Relaxed structures from a DFT study of an adlayer of SiH3 on Ni-terminated δ-Ni2Si(100) (axes b < a < c)

They can include metastable forms and reference structures, such as a clean host or a free molecule. Learned potentials proposed many of the starting structures, and made any amorphous part.

A slab (H27Ni48Si33), relaxed in rev-vdW-DF2 with the first 32 atoms held:
108
Lattice="10.2355 0 0 -0.551 10.2207 0 0 0 22.5" pbc="T T F"
Ni 0.311 1.679 6
Ni 7.85 4.234 6
Ni 5.154 6.789 6
Ni 2.457 9.344 6
Ni 4.737 0.949 6.646
Ni 2.041 3.504 6.646
Ni 9.58 6.059 6.646
Ni 6.883 8.614 6.646
Si 9.008 0.055 6.872
Si 6.311 2.61 6.872
Si 3.615 5.165 6.872
Si 0.918 7.72 6.872
Si 2.542 1.332 7.232
Si -0.155 3.887 7.232
Si 7.384 6.443 7.232
Si 4.687 8.998 7.232
Ni 8.507 2.226 7.459
Ni 5.81 4.782 7.459
Ni 3.114 7.337 7.459
Ni 0.417 9.892 7.459
Ni 6.777 0.401 8.104
Ni 4.081 2.956 8.104
Ni 1.384 5.511 8.104
Ni 8.923 8.067 8.104
Ni 0.762 2.154 8.508
Ni 8.3 4.709 8.508
Ni 5.604 7.264 8.508
Ni 2.907 9.819 8.508
Ni 9.268 0.329 9.154
Ni 6.571 2.884 9.154
Ni 3.874 5.439 9.154
Ni 1.178 7.994 9.154
Si 2.315 3.778 9.328
Si 9.834 6.335 9.273
Si 7.155 8.895 9.333
Si 5.004 1.233 9.364
Si 8.768 2.492 9.702
Si 6.046 5.042 9.749
Si 3.372 7.61 9.705
Si 0.66 10.155 9.738
Ni 2.794 1.589 9.941
Ni 0.113 4.153 9.888
Ni 7.62 6.712 9.92
Ni 4.962 9.278 9.907
Ni 4.522 3.437 10.62
Ni 1.879 6.015 10.637
Ni 9.378 8.55 10.646
Ni 7.279 0.913 10.662
Ni 7.818 4.167 11.027
Ni 2.42 9.295 11.043
Ni 0.219 1.619 11.11
Ni 5.083 6.758 11.06
Ni 9.541 6.009 11.475
Ni 4.726 0.871 11.643
Ni 1.985 3.466 11.576
Ni 6.9 8.54 11.604
Si 6.268 2.569 12.017
Si 0.867 7.67 12.018
Si 9.982 3.786 12.108
Si 3.562 5.119 12.075
Si 4.617 8.881 12.104
Si 8.453 10.19 12.067
Si 2.435 1.219 12.177
Si 7.345 6.327 12.203
Ni 5.766 4.723 12.465
Ni 3.082 7.307 12.592
Ni 0.391 9.822 12.58
Ni 8.444 2.198 12.686
Ni 3.941 2.822 12.984
Ni 1.206 5.411 12.971
Ni 6.78 0.302 13.091
Ni 8.914 7.838 13.098
H 6.222 8.877 13.066
H 2.397 7.843 13.832
H 8.435 5.014 13.985
Si 2.205 3.752 14.208
Si 5.001 1.239 14.258
Si 8.387 3.605 14.445
H 6.339 0.052 14.511
H 3.646 2.691 14.456
H 0.962 5.261 14.453
H 4.971 6.476 14.575
Si -0.082 6.654 14.566
Si 8.382 0.971 14.661
H 1.162 2.802 14.677
Si 5.928 4.98 14.688
H 4.045 0.274 14.845
Si 3.735 7.369 14.796
Si 0.892 9.993 14.826
H 9.852 1.09 14.948
H 6.947 3.58 15.073
Si 7.944 8.184 15.097
H 2.079 9.096 15.086
H 6.465 8.09 15.204
H 1.895 1.076 15.407
H 5.578 1.987 15.429
H 0.856 7.455 15.398
H 4.336 8.594 15.386
H 8.024 9.718 15.438
H 2.733 4.404 15.458
H 6.879 5.838 15.476
H 9.473 5.821 15.605
H 9.223 3.505 15.69
H 5.003 4.396 15.71
H -0.095 9.475 15.826
H 7.697 1.501 15.887
H 2.974 6.65 15.855
H 8.48 7.767 16.437

A slab (H27Ni48Si33), relaxed in rev-vdW-DF2 with the first 32 atoms held:
108
Lattice="10.2355 0 0 -0.551 10.2207 0 0 0 22.5" pbc="T T F"
Ni 0.311 1.679 6
Ni 7.85 4.234 6
Ni 5.154 6.789 6
Ni 2.457 9.344 6
Ni 4.737 0.949 6.646
Ni 2.041 3.504 6.646
Ni 9.58 6.059 6.646
Ni 6.883 8.614 6.646
Si 9.008 0.055 6.872
Si 6.311 2.61 6.872
Si 3.615 5.165 6.872
Si 0.918 7.72 6.872
Si 2.542 1.332 7.232
Si -0.155 3.887 7.232
Si 7.384 6.443 7.232
Si 4.687 8.998 7.232
Ni 8.507 2.226 7.459
Ni 5.81 4.782 7.459
Ni 3.114 7.337 7.459
Ni 0.417 9.892 7.459
Ni 6.777 0.401 8.104
Ni 4.081 2.956 8.104
Ni 1.384 5.511 8.104
Ni 8.923 8.067 8.104
Ni 0.762 2.154 8.508
Ni 8.3 4.709 8.508
Ni 5.604 7.264 8.508
Ni 2.907 9.819 8.508
Ni 9.268 0.329 9.154
Ni 6.571 2.884 9.154
Ni 3.874 5.439 9.154
Ni 1.178 7.994 9.154
Si 9.825 6.34 9.248
Si 5.008 1.216 9.29
Si 2.309 3.773 9.286
Si 7.143 8.897 9.356
Si 8.766 2.489 9.726
Si 3.375 7.623 9.691
Si 0.672 10.143 9.733
Si 6.042 5.035 9.774
Ni 2.782 1.579 9.886
Ni 0.11 4.164 9.865
Ni 7.619 6.705 9.907
Ni 4.942 9.261 9.966
Ni 7.279 0.89 10.621
Ni 4.516 3.368 10.563
Ni 1.855 6.011 10.629
Ni 9.351 8.631 10.666
Ni 0.29 1.625 11.047
Ni 7.799 4.147 11.099
Ni 5.052 6.774 11.11
Ni 2.407 9.228 11.189
Ni 4.707 0.923 11.496
Ni 1.997 3.465 11.523
Ni 9.521 6.073 11.456
Ni 6.823 8.49 11.591
Si 3.567 5.107 11.877
Si 0.861 7.693 11.929
Si 2.531 1.232 12.141
Si 6.271 2.487 12.144
Si 9.95 3.871 12.069
Si 7.315 6.305 12.206
Si 8.274 10.119 12.158
Si 4.593 8.963 12.265
Ni 5.715 4.669 12.395
Ni 8.556 2.163 12.591
Ni 0.305 10 12.697
Ni 3.075 7.216 12.831
Ni 6.663 0.325 12.964
Ni 3.966 2.843 13.037
Ni 1.103 5.361 13.04
Ni 8.873 7.922 13.115
H 5.018 3.91 13.707
H 1.886 6.538 13.801
Si 10.149 1.404 13.967
H 8.708 2.564 14.05
H 4.136 6.807 14.017
Si 2.203 3.741 14.063
H 1.116 2.474 14.306
H 9.831 7.395 14.296
Si 0.137 8.932 14.606
H 3.804 0.112 14.714
H 8.543 5.109 14.657
H 5.915 7.597 14.67
Si 7.378 7.863 14.792
Si 4.013 1.579 14.887
Si -0.221 5.047 14.935
Si 3.063 7.482 15.071
H 1.585 8.339 15.078
Si 6.681 0.305 15.195
H 9.848 1.147 15.416
H 5.42 1.731 15.501
H 2.425 4.03 15.526
H 7.419 9.277 15.465
H -0.052 3.757 15.692
H 5.639 4.975 15.665
H 3.807 8.513 15.84
H 7.554 1.22 16.011
H 0.094 6.092 15.968
H 2.7 6.366 15.989
H 7.834 7.066 15.983
H -0.398 9.203 15.98
H 3.161 1.929 16.08
H 5.322 9.783 16.211
Si 5.893 4.802 17.126
H 7.294 4.335 17.333
H 4.941 3.791 17.671
H 5.681 6.106 17.818

A slab (H27Ni48Si33), relaxed in rev-vdW-DF2 with the first 32 atoms held:
108
Lattice="10.2355 0 0 -0.551 10.2207 0 0 0 22.5" pbc="T T F"
Ni 0.311 1.679 6
Ni 7.85 4.234 6
Ni 5.154 6.789 6
Ni 2.457 9.344 6
Ni 4.737 0.949 6.646
Ni 2.041 3.504 6.646
Ni 9.58 6.059 6.646
Ni 6.883 8.614 6.646
Si 9.008 0.055 6.872
Si 6.311 2.61 6.872
Si 3.615 5.165 6.872
Si 0.918 7.72 6.872
Si 2.542 1.332 7.232
Si -0.155 3.887 7.232
Si 7.384 6.443 7.232
Si 4.687 8.998 7.232
Ni 8.507 2.226 7.459
Ni 5.81 4.782 7.459
Ni 3.114 7.337 7.459
Ni 0.417 9.892 7.459
Ni 6.777 0.401 8.104
Ni 4.081 2.956 8.104
Ni 1.384 5.511 8.104
Ni 8.923 8.067 8.104
Ni 0.762 2.154 8.508
Ni 8.3 4.709 8.508
Ni 5.604 7.264 8.508
Ni 2.907 9.819 8.508
Ni 9.268 0.329 9.154
Ni 6.571 2.884 9.154
Ni 3.874 5.439 9.154
Ni 1.178 7.994 9.154
Si 9.833 6.33 9.211
Si 2.32 3.768 9.321
Si 7.13 8.908 9.342
Si 5.011 1.231 9.356
Si 8.76 2.484 9.736
Si 6.047 5.045 9.73
Si 3.371 7.628 9.689
Si 0.693 10.16 9.714
Ni 2.808 1.597 9.935
Ni 0.122 4.153 9.851
Ni 7.63 6.73 9.86
Ni 4.932 9.278 9.956
Ni 7.211 0.91 10.645
Ni 1.839 6.003 10.63
Ni 9.388 8.599 10.63
Ni 4.595 3.379 10.678
Ni 0.325 1.637 11.039
Ni 7.754 4.149 11.068
Ni 5.084 6.799 11.065
Ni 2.4 9.247 11.173
Ni 9.527 6.067 11.402
Ni 4.704 0.933 11.619
Ni 2.022 3.484 11.606
Ni 6.838 8.512 11.614
Si 3.605 5.149 11.777
Si 0.875 7.679 11.944
Si 8.355 10.18 11.944
Si 9.918 3.888 12.047
Si 7.313 6.289 12.075
Si 2.522 1.251 12.189
Si 6.249 2.484 12.224
Si 4.587 8.968 12.236
Ni 8.518 2.162 12.498
Ni 5.735 4.721 12.522
Ni 0.324 9.955 12.663
Ni 3.098 7.214 12.792
Ni 6.749 0.245 13.073
Ni 0.998 5.418 13.077
Ni 8.9 7.878 13.088
Ni 3.96 2.862 13.307
H 8.02 6.682 13.581
H 1.974 6.474 13.791
Si 10.071 1.344 13.88
H 8.756 2.599 13.936
H 3.712 4.194 14.049
H 5.975 5.323 13.994
H 4.178 6.813 13.959
H 0.917 2.474 14.142
Si 2.008 3.742 14.077
Si 6.996 8.692 14.193
H 9.68 7.555 14.511
Si 0.21 8.958 14.624
Si 5.704 3.822 14.668
H 6.059 7.61 14.65
H 4.146 0.165 14.938
H 8.539 5.465 14.931
H 7.108 3.45 15.008
Si -0.244 5.119 15.042
Si 3.127 7.471 15.04
H 1.651 8.316 15.05
Si 3.448 1.467 15.13
H 9.767 1.086 15.321
Si 6.672 0.653 15.365
H 2.012 1.075 15.35
H 5.726 1.823 15.505
H 7.742 9.009 15.475
H 2.046 3.749 15.587
H 9.948 3.726 15.609
H 3.889 8.508 15.786
H 5.051 4.345 15.912
H 7.918 1.175 16.001
H 2.792 6.347 15.959
H -0.231 9.365 15.994
H 0.323 5.962 16.146
H 5.563 9.865 16.329
H 3.813 2.088 16.441

A slab (H27Ni48Si33), relaxed in rev-vdW-DF2 with the first 32 atoms held:
108
Lattice="10.2355 0 0 -0.551 10.2207 0 0 0 22.5" pbc="T T F"
Ni 0.311 1.679 6
Ni 7.85 4.234 6
Ni 5.154 6.789 6
Ni 2.457 9.344 6
Ni 4.737 0.949 6.646
Ni 2.041 3.504 6.646
Ni 9.58 6.059 6.646
Ni 6.883 8.614 6.646
Si 9.008 0.055 6.872
Si 6.311 2.61 6.872
Si 3.615 5.165 6.872
Si 0.918 7.72 6.872
Si 2.542 1.332 7.232
Si -0.155 3.887 7.232
Si 7.384 6.443 7.232
Si 4.687 8.998 7.232
Ni 8.507 2.226 7.459
Ni 5.81 4.782 7.459
Ni 3.114 7.337 7.459
Ni 0.417 9.892 7.459
Ni 6.777 0.401 8.104
Ni 4.081 2.956 8.104
Ni 1.384 5.511 8.104
Ni 8.923 8.067 8.104
Ni 0.762 2.154 8.508
Ni 8.3 4.709 8.508
Ni 5.604 7.264 8.508
Ni 2.907 9.819 8.508
Ni 9.268 0.329 9.154
Ni 6.571 2.884 9.154
Ni 3.874 5.439 9.154
Ni 1.178 7.994 9.154
Si 9.825 6.34 9.247
Si 5.008 1.216 9.29
Si 2.309 3.773 9.286
Si 7.143 8.897 9.355
Si 8.766 2.489 9.726
Si 3.375 7.623 9.691
Si 0.672 10.143 9.733
Si 6.042 5.034 9.774
Ni 2.781 1.578 9.887
Ni 0.11 4.164 9.865
Ni 7.619 6.705 9.906
Ni 4.942 9.261 9.965
Ni 7.279 0.89 10.621
Ni 4.516 3.368 10.563
Ni 1.855 6.011 10.629
Ni 9.351 8.631 10.666
Ni 0.29 1.624 11.047
Ni 7.799 4.147 11.099
Ni 5.052 6.774 11.11
Ni 2.407 9.229 11.189
Ni 4.708 0.923 11.496
Ni 1.997 3.464 11.523
Ni 9.522 6.073 11.456
Ni 6.823 8.49 11.59
Si 3.567 5.107 11.878
Si 0.861 7.693 11.928
Si 2.531 1.232 12.142
Si 6.271 2.487 12.144
Si 9.95 3.871 12.069
Si 7.316 6.305 12.206
Si 8.274 10.119 12.159
Si 4.593 8.963 12.265
Ni 5.715 4.669 12.394
Ni 8.556 2.163 12.591
Ni 0.305 9.999 12.697
Ni 3.074 7.216 12.83
Ni 6.663 0.324 12.963
Ni 3.966 2.843 13.037
Ni 1.103 5.361 13.04
Ni 8.873 7.921 13.115
H 5.019 3.909 13.707
H 1.885 6.539 13.8
Si 10.149 1.404 13.966
H 4.135 6.806 14.016
H 8.707 2.563 14.051
Si 2.204 3.741 14.064
H 1.117 2.474 14.305
H 9.83 7.395 14.296
Si 0.137 8.931 14.607
H 3.803 0.112 14.716
H 8.544 5.108 14.656
H 5.912 7.595 14.667
Si 7.376 7.858 14.79
Si 4.015 1.579 14.886
Si -0.22 5.047 14.935
Si 3.063 7.481 15.07
H 1.584 8.338 15.079
Si 6.682 0.302 15.194
H 9.849 1.147 15.416
H 5.423 1.729 15.499
H 2.424 4.029 15.527
H 7.416 9.272 15.465
H -0.051 3.757 15.692
H 5.628 4.948 15.672
H 3.808 8.511 15.839
H 7.557 1.214 16.01
H 0.095 6.092 15.968
H 2.7 6.365 15.989
H 7.83 7.06 15.981
H -0.398 9.202 15.98
H 3.166 1.931 16.082
H 5.321 9.781 16.21
Si 5.892 4.782 17.133
H 7.304 4.347 17.334
H 4.965 3.752 17.685
H 5.656 6.082 17.824

A slab (H27Ni48Si33), relaxed in rev-vdW-DF2 with the first 32 atoms held:
108
Lattice="10.2355 0 0 -0.551 10.2207 0 0 0 22.5" pbc="T T F"
Ni 0.311 1.679 6
Ni 7.85 4.234 6
Ni 5.154 6.789 6
Ni 2.457 9.344 6
Ni 4.737 0.949 6.646
Ni 2.041 3.504 6.646
Ni 9.58 6.059 6.646
Ni 6.883 8.614 6.646
Si 9.008 0.055 6.872
Si 6.311 2.61 6.872
Si 3.615 5.165 6.872
Si 0.918 7.72 6.872
Si 2.542 1.332 7.232
Si -0.155 3.887 7.232
Si 7.384 6.443 7.232
Si 4.687 8.998 7.232
Ni 8.507 2.226 7.459
Ni 5.81 4.782 7.459
Ni 3.114 7.337 7.459
Ni 0.417 9.892 7.459
Ni 6.777 0.401 8.104
Ni 4.081 2.956 8.104
Ni 1.384 5.511 8.104
Ni 8.923 8.067 8.104
Ni 0.762 2.154 8.508
Ni 8.3 4.709 8.508
Ni 5.604 7.264 8.508
Ni 2.907 9.819 8.508
Ni 9.268 0.329 9.154
Ni 6.571 2.884 9.154
Ni 3.874 5.439 9.154
Ni 1.178 7.994 9.154
Si 5.001 1.227 9.328
Si 2.3 3.774 9.273
Si 9.835 6.34 9.3
Si 7.158 8.888 9.335
Si 8.762 2.497 9.713
Si 6.047 5.037 9.749
Si 3.379 7.617 9.723
Si 0.647 10.144 9.755
Ni 2.779 1.571 9.896
Ni 0.097 4.157 9.892
Ni 7.631 6.699 9.927
Ni 4.963 9.282 9.902
Ni 4.499 3.387 10.566
Ni 1.832 6.039 10.591
Ni 7.287 0.904 10.655
Ni 9.399 8.532 10.666
Ni 0.202 1.626 11.124
Ni 7.807 4.172 11.064
Ni 5.151 6.8 11.062
Ni 2.453 9.315 11.055
Ni 1.982 3.441 11.485
Ni 9.556 6.009 11.52
Ni 4.711 0.95 11.584
Ni 6.922 8.571 11.573
Si 3.553 5.156 11.889
Si 6.246 2.55 12.035
Si 9.98 3.791 12.135
Si 0.88 7.665 12.069
Si 4.674 8.943 12.138
Si 8.438 10.203 12.093
Si 2.478 1.25 12.156
Si 7.353 6.383 12.231
Ni 5.725 4.72 12.359
Ni 3.111 7.32 12.523
Ni 0.403 9.833 12.556
Ni 8.415 2.234 12.719
Ni 1.299 5.354 12.926
Ni 6.653 0.295 13.049
Ni 3.906 3.059 13.05
Ni 8.925 7.855 13.178
H 2.766 7.954 13.885
H 8.073 5.037 14.124
H 3.327 2.309 14.25
H 6.834 9.764 14.166
Si 2.055 3.569 14.296
H 3.74 0.031 14.365
H 0.858 2.69 14.407
H 1.56 5.297 14.406
Si 8.178 3.606 14.496
Si 0.052 6.553 14.477
Si 8.119 1.031 14.628
Si 5.279 4.233 14.634
Si 3.878 7.032 14.734
H 5.297 7.455 14.663
Si 5.135 0.327 14.757
Si 0.766 9.882 14.834
H 3.767 5.526 14.864
H 6.692 3.332 15
H 9.42 0.537 15.117
H 6.01 5.464 15.051
H 1.933 9.02 15.161
H 1.666 1.016 15.382
H 9.703 5.52 15.387
H 0.989 7.282 15.38
Si 8.112 7.691 15.395
H 5.116 1.601 15.531
H 7.158 6.563 15.619
H 2.391 3.889 15.731
H 7.357 8.941 15.743
H 8.883 3.495 15.823
H -0.265 9.391 15.797
H 4.975 9.502 15.76
H 7.401 1.43 15.882
H 4.746 3.72 15.937
H 3.304 7.488 16.036
H 9.081 7.563 16.536

A slab (H27Ni48Si33), relaxed in rev-vdW-DF2 with the first 32 atoms held:
108
Lattice="10.2355 0 0 -0.551 10.2207 0 0 0 22.5" pbc="T T F"
Ni 0.311 1.679 6
Ni 7.85 4.234 6
Ni 5.154 6.789 6
Ni 2.457 9.344 6
Ni 4.737 0.949 6.646
Ni 2.041 3.504 6.646
Ni 9.58 6.059 6.646
Ni 6.883 8.614 6.646
Si 9.008 0.055 6.872
Si 6.311 2.61 6.872
Si 3.615 5.165 6.872
Si 0.918 7.72 6.872
Si 2.542 1.332 7.232
Si -0.155 3.887 7.232
Si 7.384 6.443 7.232
Si 4.687 8.998 7.232
Ni 8.507 2.226 7.459
Ni 5.81 4.782 7.459
Ni 3.114 7.337 7.459
Ni 0.417 9.892 7.459
Ni 6.777 0.401 8.104
Ni 4.081 2.956 8.104
Ni 1.384 5.511 8.104
Ni 8.923 8.067 8.104
Ni 0.762 2.154 8.508
Ni 8.3 4.709 8.508
Ni 5.604 7.264 8.508
Ni 2.907 9.819 8.508
Ni 9.268 0.329 9.154
Ni 6.571 2.884 9.154
Ni 3.874 5.439 9.154
Ni 1.178 7.994 9.154
Si 9.828 6.33 9.234
Si 2.312 3.773 9.318
Si 5.005 1.23 9.366
Si 7.147 8.903 9.365
Si 8.761 2.493 9.706
Si 3.373 7.61 9.713
Si 6.05 5.036 9.757
Si 0.656 10.152 9.752
Ni 0.103 4.146 9.877
Ni 7.61 6.717 9.912
Ni 4.957 9.274 9.932
Ni 2.79 1.585 9.951
Ni 4.547 3.412 10.611
Ni 1.884 5.998 10.606
Ni 9.341 8.548 10.628
Ni 7.271 0.935 10.672
Ni 5.104 6.779 11.038
Ni 2.443 9.306 11.043
Ni 0.249 1.662 11.084
Ni 7.811 4.155 11.051
Ni 9.537 6.007 11.415
Ni 1.998 3.495 11.55
Ni 4.713 0.892 11.616
Ni 6.88 8.563 11.661
Si 0.873 7.69 11.951
Si 8.442 10.218 12.032
Si 6.254 2.584 12.108
Si 10.028 3.815 12.13
Si 3.563 5.077 12.061
Si 2.461 1.308 12.236
Si 7.367 6.343 12.195
Si 4.593 8.91 12.155
Ni 5.763 4.77 12.463
Ni 0.395 9.848 12.46
Ni 3.081 7.28 12.572
Ni 8.484 2.215 12.682
Ni 1.183 5.532 12.946
Ni 3.966 2.87 13.015
Ni 6.746 0.401 13.106
Ni 8.977 7.78 13.098
H 6.16 8.969 13.114
H 2.453 6.321 13.671
H 8.544 5.026 13.934
Si 5.04 1.497 14.448
H 0.766 5.067 14.356
Si 8.445 3.643 14.469
H 6.317 0.279 14.553
Si 8.537 0.992 14.639
Si 5.806 5.347 14.633
Si -0.06 6.539 14.632
Si 0.928 9.916 14.647
H 4.852 6.626 14.659
Si 3.561 7.797 14.734
H 2.226 8.96 14.704
H 10.04 1.064 14.876
H 1.393 2.998 14.959
Si 2.848 3.329 14.976
Si 7.93 8.156 15.048
H 4.177 0.515 15.145
H 7.094 3.636 15.136
H 6.456 8.28 15.168
H 2.089 0.908 15.261
H 2.942 4.785 15.312
H 6.99 6.054 15.262
H 4.511 8.803 15.287
H 8.158 9.72 15.269
H 0.906 7.339 15.43
H 5.755 2.261 15.519
H 9.454 3.491 15.569
H 9.42 5.83 15.709
H 5.214 4.579 15.771
H 0.136 9.327 15.769
H 7.918 1.494 15.91
H 2.96 7.063 15.886
H 3.405 2.638 16.195
H 8.441 7.83 16.422

A slab (H27Ni48Si33), relaxed in rev-vdW-DF2 with the first 32 atoms held:
108
Lattice="10.2355 0 0 -0.551 10.2207 0 0 0 22.5" pbc="T T F"
Ni 0.311 1.679 6
Ni 7.85 4.234 6
Ni 5.154 6.789 6
Ni 2.457 9.344 6
Ni 4.737 0.949 6.646
Ni 2.041 3.504 6.646
Ni 9.58 6.059 6.646
Ni 6.883 8.614 6.646
Si 9.008 0.055 6.872
Si 6.311 2.61 6.872
Si 3.615 5.165 6.872
Si 0.918 7.72 6.872
Si 2.542 1.332 7.232
Si -0.155 3.887 7.232
Si 7.384 6.443 7.232
Si 4.687 8.998 7.232
Ni 8.507 2.226 7.459
Ni 5.81 4.782 7.459
Ni 3.114 7.337 7.459
Ni 0.417 9.892 7.459
Ni 6.777 0.401 8.104
Ni 4.081 2.956 8.104
Ni 1.384 5.511 8.104
Ni 8.923 8.067 8.104
Ni 0.762 2.154 8.508
Ni 8.3 4.709 8.508
Ni 5.604 7.264 8.508
Ni 2.907 9.819 8.508
Ni 9.268 0.329 9.154
Ni 6.571 2.884 9.154
Ni 3.874 5.439 9.154
Ni 1.178 7.994 9.154
Si 4.999 1.208 9.305
Si 2.299 3.774 9.26
Si 9.835 6.341 9.295
Si 7.14 8.891 9.342
Si 8.77 2.498 9.712
Si 3.383 7.616 9.708
Si 6.042 5.053 9.757
Si 0.66 10.136 9.76
Ni 2.777 1.573 9.882
Ni 0.098 4.163 9.878
Ni 7.632 6.705 9.914
Ni 4.948 9.272 9.978
Ni 4.5 3.383 10.549
Ni 7.295 0.896 10.641
Ni 1.836 6.036 10.596
Ni 9.38 8.536 10.636
Ni 7.83 4.201 11.038
Ni 0.233 1.628 11.1
Ni 5.129 6.82 11.11
Ni 2.475 9.282 11.08
Ni 4.742 0.955 11.549
Ni 1.987 3.445 11.466
Ni 9.579 6.021 11.519
Ni 6.867 8.613 11.583
Si 6.3 2.584 11.938
Si 3.565 5.132 11.874
Si 0.885 7.685 12.032
Si 2.504 1.235 12.144
Si 10.014 3.814 12.119
Si 8.452 10.216 12.056
Si 7.327 6.388 12.193
Si 4.625 8.95 12.308
Ni 5.731 4.706 12.37
Ni 3.08 7.249 12.578
Ni 0.404 9.838 12.565
Ni 8.484 2.284 12.697
Ni 3.901 3.027 12.998
Ni 1.324 5.331 12.958
Ni 6.8 0.444 13.08
Ni 8.868 7.877 13.059
H 2.669 7.938 13.88
H 8.034 5.09 14.073
H 5.886 1.225 14.226
H 7.101 9.93 14.237
H 3.388 2.336 14.261
Si 2.046 3.505 14.268
H 0.883 2.582 14.356
Si -0.092 6.552 14.368
Si 8.196 3.666 14.457
H 1.405 5.242 14.451
Si 4.536 10.072 14.482
Si 5.307 4.285 14.64
H 3.776 0.503 14.652
Si 8.356 1.117 14.672
H 3.81 5.237 14.795
Si 3.442 6.735 14.814
H 6.309 7.829 14.774
Si 0.842 9.843 14.838
H 6.754 3.346 14.974
H 9.714 0.756 15.132
Si 7.761 7.765 15.09
H 2.052 8.976 15.09
H 6.011 5.464 15.231
H 9.64 5.534 15.328
H 0.723 7.404 15.275
H 4.659 7.391 15.345
H 1.807 0.948 15.42
H 2.367 3.817 15.707
H 4.834 3.519 15.843
H 8.95 3.585 15.76
H -0.145 9.314 15.823
H 5.027 9.552 15.791
H 7.577 1.465 15.905
H 2.451 6.692 15.925
H 7.881 6.599 16.029
H 8.05 8.953 15.963
